Relaxed structures: Ta3Mn7FeAl

In Ta3Mn7FeAl, every Mn atom was replaced by V, Cr or Co. Each began in the structure of Ta3Mn7FeAl, and the atoms and the lattice relaxed within its symmetry.

Ta3Mn7FeAl (P3m1), spin-polarized, relaxed in r2SCAN (our DFT code):
{"group": "P3m1", "cell": {"a": 4.83, "c": 7.769}, "sites": [["Al", "1b", "1/3", "2/3", 0.8792], ["Fe", "1c", "2/3", "1/3", 0.9385], ["Mn", "1c", "2/3", "1/3", 0.4407], ["Mn", "3d", 0.0048, 0.5024, 0.19], ["Mn", "3d", 0.3296, 0.1648, 0.6916], ["Ta", "1a", 0, 0, 0.0008], ["Ta", "1a", 0, 0, 0.3771], ["Ta", "1b", "1/3", "2/3", 0.5092]]}

Ta3Mn7FeAl (P3m1), spin-polarized, relaxed in PBEsol (our DFT code):
{"group": "P3m1", "cell": {"a": 4.683, "c": 7.82}, "sites": [["Al", "1b", "1/3", "2/3", 0.8794], ["Fe", "1c", "2/3", "1/3", 0.9379], ["Mn", "1c", "2/3", "1/3", 0.4343], ["Mn", "3d", 0.0132, 0.5066, 0.19], ["Mn", "3d", 0.3245, 0.1622, 0.6924], ["Ta", "1a", 0, 0, 0.3751], ["Ta", "1a", 0, 0, 0.9994], ["Ta", "1b", "1/3", "2/3", 0.5167]]}

Ta3Mn7FeAl (P3m1), spin-polarized, relaxed in SOGGA (VASP):
{"group": "P3m1", "cell": {"a": 4.677, "c": 7.801}, "sites": [["Al", "1b", "1/3", "2/3", 0.8793], ["Fe", "1c", "2/3", "1/3", 0.9379], ["Mn", "1c", "2/3", "1/3", 0.4348], ["Mn", "3d", 0.0125, 0.5062, 0.19], ["Mn", "3d", 0.3248, 0.1624, 0.6924], ["Ta", "1a", 0, 0, 0.3752], ["Ta", "1a", 0, 0, 0.9995], ["Ta", "1b", "1/3", "2/3", 0.5161]]}

Ta3V7FeAl (P3m1), relaxed in PBEsol (our DFT code):
{"group": "P3m1", "cell": {"a": 4.969, "c": 7.925}, "sites": [["Al", "1b", "1/3", "2/3", 0.8749], ["Fe", "1c", "2/3", "1/3", 0.9422], ["Ta", "1a", 0, 0, 0.3781], ["Ta", "1a", 0, 0, 0.9995], ["Ta", "1b", "1/3", "2/3", 0.5013], ["V", "1c", "2/3", "1/3", 0.4463], ["V", "3d", 0.0038, 0.5019, 0.186], ["V", "3d", 0.3277, 0.1638, 0.6966]]}

Ta3V7FeAl (P3m1), relaxed in SOGGA (VASP):
{"group": "P3m1", "cell": {"a": 4.964, "c": 7.914}, "sites": [["Al", "1b", "1/3", "2/3", 0.8751], ["Fe", "1c", "2/3", "1/3", 0.942], ["Ta", "1a", 0, 0, 0.3781], ["Ta", "1a", 0, 0, 0.9997], ["Ta", "1b", "1/3", "2/3", 0.5014], ["V", "1c", "2/3", "1/3", 0.446], ["V", "3d", 0.0037, 0.5019, 0.1859], ["V", "3d", 0.3278, 0.1639, 0.6968]]}

Ta3Cr7FeAl (P3m1), relaxed in PBEsol (our DFT code):
{"group": "P3m1", "cell": {"a": 4.77, "c": 7.939}, "sites": [["Al", "1b", "1/3", "2/3", 0.8778], ["Cr", "1c", "2/3", "1/3", 0.4408], ["Cr", "3d", 0.009, 0.5045, 0.1894], ["Cr", "3d", 0.3279, 0.1639, 0.6933], ["Fe", "1c", "2/3", "1/3", 0.9404], ["Ta", "1a", 0, 0, 0.378], ["Ta", "1a", 0, 0, 0.9975], ["Ta", "1b", "1/3", "2/3", 0.5078]]}

Ta3Cr7FeAl (P3m1), relaxed in SOGGA (VASP):
{"group": "P3m1", "cell": {"a": 4.762, "c": 7.921}, "sites": [["Al", "1b", "1/3", "2/3", 0.8779], ["Cr", "1c", "2/3", "1/3", 0.4409], ["Cr", "3d", 0.0087, 0.5044, 0.1894], ["Cr", "3d", 0.328, 0.164, 0.6932], ["Fe", "1c", "2/3", "1/3", 0.9404], ["Ta", "1a", 0, 0, 0.378], ["Ta", "1a", 0, 0, 0.9976], ["Ta", "1b", "1/3", "2/3", 0.5076]]}

Ta3Co7FeAl (P3m1), spin-polarized, relaxed in PBEsol (our DFT code):
{"group": "P3m1", "cell": {"a": 4.681, "c": 7.598}, "sites": [["Al", "1b", "1/3", "2/3", 0.8868], ["Co", "1c", "2/3", "1/3", 0.4361], ["Co", "3d", 0.0053, 0.5026, 0.189], ["Co", "3d", 0.3306, 0.1653, 0.6909], ["Fe", "1c", "2/3", "1/3", 0.939], ["Ta", "1a", 0, 0, 0.3696], ["Ta", "1a", 0, 0, 0.9971], ["Ta", "1b", "1/3", "2/3", 0.522]]}

Ta3Co7FeAl (P3m1), spin-polarized, relaxed in SOGGA (VASP):
{"group": "P3m1", "cell": {"a": 4.669, "c": 7.578}, "sites": [["Al", "1b", "1/3", "2/3", 0.8863], ["Co", "1c", "2/3", "1/3", 0.4362], ["Co", "3d", 0.0052, 0.5026, 0.1891], ["Co", "3d", 0.3306, 0.1653, 0.6908], ["Fe", "1c", "2/3", "1/3", 0.9391], ["Ta", "1a", 0, 0, 0.3701], ["Ta", "1a", 0, 0, 0.9973], ["Ta", "1b", "1/3", "2/3", 0.5213]]}

Ta3V7FeAl (P3m1), held on the lattice of Ta3Mn7FeAl, relaxed in r2SCAN (our DFT code):
{"group": "P3m1", "cell": {"a": 4.83, "c": 7.77}, "sites": [["Al", "1b", "1/3", "2/3", 0.8753], ["Fe", "1c", "2/3", "1/3", 0.9423], ["Ta", "1a", 0, 0, 0.3781], ["Ta", "1a", 0, 0, 0.998], ["Ta", "1b", "1/3", "2/3", 0.5027], ["V", "1c", "2/3", "1/3", 0.4466], ["V", "3d", 0.0045, 0.5023, 0.185], ["V", "3d", 0.3275, 0.1637, 0.6975]]}

Ta3V7FeAl (P3m1), held on the lattice of Ta3Mn7FeAl, relaxed in PBEsol (our DFT code):
{"group": "P3m1", "cell": {"a": 4.683, "c": 7.82}, "sites": [["Al", "1b", "1/3", "2/3", 0.8765], ["Fe", "1c", "2/3", "1/3", 0.9436], ["Ta", "1a", 0, 0, 0.3782], ["Ta", "1a", 0, 0, 0.9961], ["Ta", "1b", "1/3", "2/3", 0.5039], ["V", "1c", "2/3", "1/3", 0.4455], ["V", "3d", 0.0057, 0.5029, 0.1857], ["V", "3d", 0.3275, 0.1637, 0.6965]]}

Ta3V7FeAl (P3m1), held on the lattice of Ta3Mn7FeAl, relaxed in SOGGA (VASP):
{"group": "P3m1", "cell": {"a": 4.677, "c": 7.801}, "sites": [["Al", "1b", "1/3", "2/3", 0.8766], ["Fe", "1c", "2/3", "1/3", 0.9434], ["Ta", "1a", 0, 0, 0.3782], ["Ta", "1a", 0, 0, 0.9963], ["Ta", "1b", "1/3", "2/3", 0.5039], ["V", "1c", "2/3", "1/3", 0.4453], ["V", "3d", 0.0055, 0.5027, 0.1856], ["V", "3d", 0.3276, 0.1638, 0.6966]]}
